Relaxed structures: Fm-3m NaF(100) on P63mc MgTe(10-10)

10 cells of NaF(100) on 3 of MgTe(10-10), with [001] along [1-210]; the film is strained by +0.2% and −1.8% in the plane and +0.5% along its normal. The learned potential PET-MAD placed the film on the substrate, for up to three pairs of terminations. DFT then relaxed up to 6 Å on each side of the interface, with the rest of the substrate held and the rest of the film rigid, and the same atoms of each slab alone.

The interface (80 F, 30 Mg, 80 Na and 30 Te atoms), relaxed in r2SCAN+rVV10:
220
Lattice="4.5544 0 0 0 22.3084 0 0 0 50.4" pbc="T T F"
Te 4.552 4.424 7.12
Te 4.552 11.861 7.12
Te 4.552 19.297 7.12
Mg 0.001 6.939 7.98
Mg 0.001 14.375 7.98
Mg 0.001 21.811 7.98
Mg 2.276 3.749 8.543
Mg 2.276 11.185 8.543
Mg 2.276 18.621 8.543
Te 2.28 0.881 8.677
Te 2.28 8.317 8.677
Te 2.28 15.753 8.677
Te 2.277 4.636 11.247
Te 2.277 12.072 11.247
Te 2.277 19.508 11.247
Mg 2.276 7.42 11.339
Mg 2.276 14.856 11.339
Mg 2.276 22.292 11.339
Te 0 0.947 12.592
Mg 0 3.738 12.592
Te 0 8.383 12.592
Mg 0 11.174 12.592
Te 0 15.819 12.592
Mg 0 18.61 12.592
Mg 0 0.02 15.222
Te 0 4.665 15.222
Mg 0 7.456 15.222
Te 0 12.101 15.222
Mg 0 14.892 15.222
Te 0 19.537 15.222
Te 2.277 0.947 16.537
Mg 2.277 3.738 16.537
Te 2.277 8.383 16.537
Mg 2.277 11.174 16.537
Te 2.277 15.819 16.537
Mg 2.277 18.61 16.537
Mg 2.277 0.02 19.166
Te 2.277 4.665 19.166
Mg 2.277 7.456 19.166
Te 2.277 12.101 19.166
Mg 2.277 14.892 19.166
Te 2.277 19.537 19.166
Te 0.003 8.421 20.386
Te 0.008 15.89 20.38
Te 4.548 0.938 20.455
Mg 4.542 3.728 20.501
Mg 0.022 11.193 20.505
Mg 4.535 18.691 20.579
Mg 0.166 14.86 22.928
Mg 0.038 7.547 22.999
Mg 4.407 0.124 23.12
Te 4.236 4.766 23.11
Te 0.539 12.087 23.135
Te 4.229 19.56 23.291
Te 2.434 15.623 24.249
Te 2.334 8.375 24.298
Te 2.127 1.048 24.366
Mg 1.916 3.813 24.378
Mg 2.893 11.061 24.386
Mg 1.902 18.303 24.387
F 1.686 4.478 26.203
F 3.322 11.42 26.269
F 1.611 18.357 26.326
Na 3.886 4.719 26.904
Na 3.597 13.838 26.858
Na 1.474 7.064 27.029
Na 3.844 18.199 27.043
Na 3.592 9.098 27.122
Na 1.183 11.461 27.109
Na 1.51 20.513 27.094
Na 3.767 0.332 27.177
Na 1.463 15.874 27.152
F 3.789 20.37 27.244
Na 1.553 2.404 27.256
F 3.847 2.594 27.329
F 3.776 6.862 27.294
F 1.303 13.629 27.25
F 1.272 9.302 27.379
F 3.78 16.03 27.358
F 1.464 0.282 27.517
Na 3.781 2.525 29.54
F 3.773 4.764 29.478
F 1.462 6.96 29.472
Na 3.737 6.989 29.496
Na 1.376 9.207 29.543
F 3.647 9.26 29.498
F 1.352 11.464 29.47
Na 1.383 13.707 29.47
F 3.656 13.652 29.47
Na 3.731 15.905 29.528
F 1.457 15.958 29.498
F 3.761 18.159 29.452
F 1.484 20.324 29.516
Na 3.76 20.412 29.485
Na 1.477 0.293 29.637
F 3.753 0.312 29.611
F 1.505 2.584 29.56
Na 1.495 4.767 29.613
Na 3.627 11.464 29.599
Na 1.485 18.156 29.607
Na 1.47 2.533 31.845
F 3.748 2.548 31.844
F 1.465 4.779 31.846
Na 3.743 4.765 31.825
Na 1.449 7.001 31.82
F 3.726 7.001 31.807
F 1.418 9.233 31.822
Na 3.695 9.222 31.827
Na 1.407 11.464 31.825
F 3.685 11.458 31.834
F 1.42 13.688 31.801
Na 3.697 13.695 31.81
Na 1.446 15.914 31.826
F 3.724 15.921 31.816
F 1.46 18.14 31.84
Na 3.738 18.157 31.82
Na 1.463 20.383 31.827
F 3.74 20.37 31.823
F 1.463 0.302 31.877
Na 3.74 0.304 31.854
Na 1.446 0.305 34.126
F 3.724 0.305 34.126
F 1.446 2.536 34.126
Na 3.724 2.536 34.126
Na 1.446 4.767 34.126
F 3.724 4.767 34.126
F 1.446 6.998 34.126
Na 3.724 6.998 34.126
Na 1.446 9.229 34.126
F 3.724 9.229 34.126
F 1.446 11.459 34.126
Na 3.724 11.459 34.126
Na 1.446 13.69 34.126
F 3.724 13.69 34.126
F 1.446 15.921 34.126
Na 3.724 15.921 34.126
Na 1.446 18.152 34.126
F 3.724 18.152 34.126
F 1.446 20.383 34.126
Na 3.724 20.383 34.126
F 1.446 0.305 36.412
Na 3.724 0.305 36.412
Na 1.446 2.536 36.412
F 3.724 2.536 36.412
F 1.446 4.767 36.412
Na 3.724 4.767 36.412
Na 1.446 6.998 36.412
F 3.724 6.998 36.412
F 1.446 9.229 36.412
Na 3.724 9.229 36.412
Na 1.446 11.459 36.412
F 3.724 11.459 36.412
F 1.446 13.69 36.412
Na 3.724 13.69 36.412
Na 1.446 15.921 36.412
F 3.724 15.921 36.412
F 1.446 18.152 36.412
Na 3.724 18.152 36.412
Na 1.446 20.383 36.412
F 3.724 20.383 36.412
Na 1.446 0.305 38.697
F 3.724 0.305 38.697
F 1.446 2.536 38.697
Na 3.724 2.536 38.697
Na 1.446 4.767 38.697
F 3.724 4.767 38.697
F 1.446 6.998 38.697
Na 3.724 6.998 38.697
Na 1.446 9.229 38.697
F 3.724 9.229 38.697
F 1.446 11.459 38.697
Na 3.724 11.459 38.697
Na 1.446 13.69 38.697
F 3.724 13.69 38.697
F 1.446 15.921 38.697
Na 3.724 15.921 38.697
Na 1.446 18.152 38.697
F 3.724 18.152 38.697
F 1.446 20.383 38.697
Na 3.724 20.383 38.697
F 1.453 0.309 40.991
Na 3.73 0.308 40.998
Na 1.453 2.539 40.998
F 3.73 2.54 40.991
F 1.453 4.771 40.991
Na 3.73 4.77 40.998
Na 1.453 7.001 40.998
F 3.73 7.002 40.991
F 1.453 9.232 40.991
Na 3.73 9.232 40.998
Na 1.453 11.463 40.998
F 3.73 11.463 40.991
F 1.453 13.694 40.991
Na 3.73 13.693 40.998
Na 1.453 15.924 40.998
F 3.73 15.925 40.991
F 1.453 18.156 40.991
Na 3.73 18.155 40.998
Na 1.453 20.386 40.998
F 3.73 20.387 40.991
Na 1.446 0.304 43.278
F 3.724 0.304 43.315
F 1.447 2.535 43.315
Na 3.724 2.534 43.278
Na 1.446 4.765 43.278
F 3.724 4.766 43.315
F 1.447 6.997 43.315
Na 3.724 6.996 43.278
Na 1.446 9.227 43.278
F 3.724 9.228 43.315
F 1.447 11.459 43.315
Na 3.724 11.458 43.278
Na 1.446 13.689 43.278
F 3.724 13.69 43.315
F 1.447 15.92 43.315
Na 3.724 15.92 43.278
Na 1.446 18.15 43.278
F 3.724 18.151 43.315
F 1.447 20.382 43.315
Na 3.724 20.381 43.278

The strained slab of Fm-3m NaF(100) alone (80 F and 80 Na atoms), relaxed in r2SCAN+rVV10:
160
Lattice="4.5544 0 0 0 22.3084 0 0 0 30.24" pbc="T T F"
F 1.446 0.306 7.083
Na 3.724 0.306 7.1
Na 1.446 2.537 7.099
F 3.723 2.537 7.083
F 1.446 4.768 7.084
Na 3.723 4.768 7.101
Na 1.446 6.998 7.1
F 3.723 6.999 7.084
F 1.447 9.229 7.083
Na 3.724 9.229 7.099
Na 1.447 11.46 7.098
F 3.724 11.46 7.083
F 1.446 13.691 7.083
Na 3.724 13.691 7.1
Na 1.446 15.922 7.098
F 3.723 15.922 7.082
F 1.446 18.153 7.083
Na 3.723 18.153 7.1
Na 1.445 20.384 7.1
F 3.723 20.384 7.084
Na 1.445 0.307 9.387
F 3.723 0.307 9.391
F 1.445 2.538 9.391
Na 3.722 2.537 9.388
Na 1.445 4.768 9.387
F 3.723 4.768 9.391
F 1.445 6.999 9.391
Na 3.722 6.999 9.388
Na 1.446 9.23 9.387
F 3.723 9.23 9.391
F 1.446 11.461 9.39
Na 3.723 11.461 9.387
Na 1.446 13.692 9.387
F 3.723 13.692 9.391
F 1.446 15.923 9.39
Na 3.724 15.923 9.387
Na 1.446 18.154 9.386
F 3.723 18.154 9.391
F 1.445 20.384 9.391
Na 3.722 20.384 9.388
F 1.446 0.308 11.688
Na 3.723 0.308 11.689
Na 1.446 2.539 11.689
F 3.723 2.539 11.688
F 1.446 4.77 11.688
Na 3.724 4.77 11.688
Na 1.446 7.001 11.688
F 3.724 7 11.688
F 1.447 9.231 11.688
Na 3.724 9.231 11.689
Na 1.447 11.462 11.687
F 3.724 11.462 11.687
F 1.447 13.693 11.687
Na 3.724 13.693 11.688
Na 1.448 15.924 11.688
F 3.724 15.924 11.688
F 1.446 18.154 11.688
Na 3.722 18.154 11.689
Na 1.446 20.385 11.688
F 3.723 20.386 11.688
Na 1.447 0.309 13.984
F 3.724 0.309 13.984
F 1.447 2.539 13.984
Na 3.724 2.539 13.984
Na 1.447 4.77 13.984
F 3.724 4.77 13.984
F 1.447 7.001 13.984
Na 3.724 7.001 13.984
Na 1.447 9.232 13.984
F 3.724 9.232 13.984
F 1.447 11.463 13.984
Na 3.724 11.463 13.984
Na 1.447 13.694 13.984
F 3.724 13.694 13.984
F 1.447 15.924 13.984
Na 3.724 15.924 13.984
Na 1.447 18.155 13.984
F 3.724 18.155 13.984
F 1.447 20.386 13.984
Na 3.724 20.386 13.984
F 1.447 0.309 16.269
Na 3.724 0.309 16.269
Na 1.447 2.539 16.269
F 3.724 2.539 16.269
F 1.447 4.77 16.269
Na 3.724 4.77 16.269
Na 1.447 7.001 16.269
F 3.724 7.001 16.269
F 1.447 9.232 16.269
Na 3.724 9.232 16.269
Na 1.447 11.463 16.269
F 3.724 11.463 16.269
F 1.447 13.694 16.269
Na 3.724 13.694 16.269
Na 1.447 15.924 16.269
F 3.724 15.924 16.269
F 1.447 18.155 16.269
Na 3.724 18.155 16.269
Na 1.447 20.386 16.269
F 3.724 20.386 16.269
Na 1.447 0.309 18.555
F 3.724 0.309 18.555
F 1.447 2.539 18.555
Na 3.724 2.539 18.555
Na 1.447 4.77 18.555
F 3.724 4.77 18.555
F 1.447 7.001 18.555
Na 3.724 7.001 18.555
Na 1.447 9.232 18.555
F 3.724 9.232 18.555
F 1.447 11.463 18.555
Na 3.724 11.463 18.555
Na 1.447 13.694 18.555
F 3.724 13.694 18.555
F 1.447 15.924 18.555
Na 3.724 15.924 18.555
Na 1.447 18.155 18.555
F 3.724 18.155 18.555
F 1.447 20.386 18.555
Na 3.724 20.386 18.555
F 1.453 0.313 20.849
F 3.73 2.543 20.849
F 1.453 4.774 20.849
F 3.73 7.005 20.849
F 1.453 9.236 20.849
F 3.73 11.467 20.849
F 1.453 13.698 20.849
F 3.73 15.929 20.849
F 1.453 18.159 20.849
F 3.73 20.39 20.849
Na 3.73 0.312 20.856
Na 1.453 2.543 20.856
Na 3.73 4.774 20.856
Na 1.453 7.004 20.856
Na 3.73 9.235 20.856
Na 1.453 11.466 20.856
Na 3.73 13.697 20.856
Na 1.453 15.928 20.856
Na 3.73 18.159 20.856
Na 1.453 20.389 20.856
Na 1.447 0.307 23.136
Na 3.724 2.538 23.136
Na 1.447 4.769 23.136
Na 3.724 7 23.136
Na 1.447 9.23 23.136
Na 3.724 11.461 23.136
Na 1.447 13.692 23.136
Na 3.724 15.923 23.136
Na 1.447 18.154 23.136
Na 3.724 20.385 23.136
F 3.725 0.308 23.173
F 1.447 2.539 23.173
F 3.725 4.77 23.173
F 1.447 7.001 23.173
F 3.725 9.231 23.173
F 1.447 11.462 23.173
F 3.725 13.693 23.173
F 1.447 15.924 23.173
F 3.725 18.155 23.173
F 1.447 20.386 23.173
